Relaxed crystal structures

AgCuHgSnTe4 (I-4), relaxed in r2SCAN+rVV10:
{"group": "I-4", "cell": {"a": 6.367, "c": 12.411}, "sites": [["Ag", "2a", 0, 0, 0], ["Cu", "2b", 0, 0, 0.5], ["Hg", "2c", 0, 0.5, 0.25], ["Sn", "2d", 0, 0.5, 0.75], ["Te", "8g", 0.2331, 0.2397, 0.6133]]}

Cu2ZnSnTe3Se (P1), relaxed in r2SCAN+rVV10:
{"group": "P1", "cell": {"a": 5.986, "b": 5.989, "c": 7.303, "alpha": 113.92, "beta": 114, "gamma": 90.22}, "sites": [["Cu", "1a", 0.018, 0.018, 0.012], ["Cu", "1a", 0.2579, 0.7323, 0.4882], ["Zn", "1a", 0.7327, 0.2588, 0.4913], ["Sn", "1a", 0.4911, 0.4928, 0.0055], ["Se", "1a", 0.3622, 0.3702, 0.2596], ["Te", "1a", 0.901, 0.8914, 0.2637], ["Te", "1a", 0.1077, 0.6443, 0.7377], ["Te", "1a", 0.6322, 0.0969, 0.7392]]}
